Relaxed structures: Pnnm CaCl2(010) on I-42d CuGaS2(110)

3 cells of CaCl2(010) on 2 of CuGaS2(110), with [101] along [1-10]; the film is strained by +3.7% and −1.8% in the plane and −0.9% along its normal. The learned potential PET-MAD placed the film on the substrate, for up to three pairs of terminations. DFT then relaxed up to 6 Å on each side of the interface, with the rest of the substrate held and the rest of the film rigid, and the same atoms of each slab alone.

The strained slab of Pnnm CaCl2(010) alone (18 Ca and 36 Cl atoms), relaxed in r2SCAN+rVV10:
54
Lattice="4.3727 6.0972 0 -8.5019 6.0972 0 0 0 32" pbc="T T F"
Cl -3.114 3.232 6.782
Cl 1.18 3.229 6.782
Cl -3.033 9.329 6.778
Ca -5.26 4.254 8.022
Ca -0.967 4.253 8.023
Ca -5.178 10.351 8.021
Cl -7.402 5.815 8.979
Cl -3.11 5.816 8.976
Cl 1.183 5.817 8.976
Cl -1.01 2.709 10.219
Cl -5.22 8.806 10.217
Cl -0.928 8.806 10.217
Ca -7.371 7.359 11.204
Ca -3.08 7.359 11.204
Ca 1.212 7.359 11.204
Cl -5.228 5.983 12.255
Cl -0.936 5.983 12.255
Cl 3.355 5.983 12.255
Cl -3.122 2.935 13.342
Cl 1.169 2.935 13.342
Cl -3.041 9.033 13.342
Ca -5.263 4.316 14.402
Ca -0.971 4.316 14.402
Ca -5.181 10.414 14.402
Cl -7.403 5.702 15.459
Cl -3.111 5.702 15.459
Cl 1.18 5.702 15.459
Cl -1.007 2.653 16.553
Cl -5.217 8.75 16.553
Cl -0.926 8.75 16.553
Ca -7.369 7.365 17.611
Ca -3.078 7.365 17.611
Ca 1.214 7.365 17.611
Cl -5.228 5.983 18.67
Cl -0.936 5.983 18.67
Cl 3.355 5.983 18.67
Cl -3.122 2.935 19.758
Cl 1.169 2.935 19.758
Cl -3.041 9.033 19.758
Ca -5.265 4.309 20.808
Ca -0.973 4.309 20.808
Ca -5.184 10.406 20.808
Cl -7.405 5.753 21.795
Cl -3.114 5.753 21.795
Cl 1.178 5.753 21.795
Cl -1.003 2.756 23.025
Cl -5.213 8.854 23.025
Cl -0.922 8.854 23.025
Ca -7.364 7.301 23.989
Ca -3.072 7.301 23.989
Ca 1.22 7.301 23.989
Cl -5.218 6.274 25.222
Cl -0.926 6.274 25.222
Cl 3.365 6.274 25.222
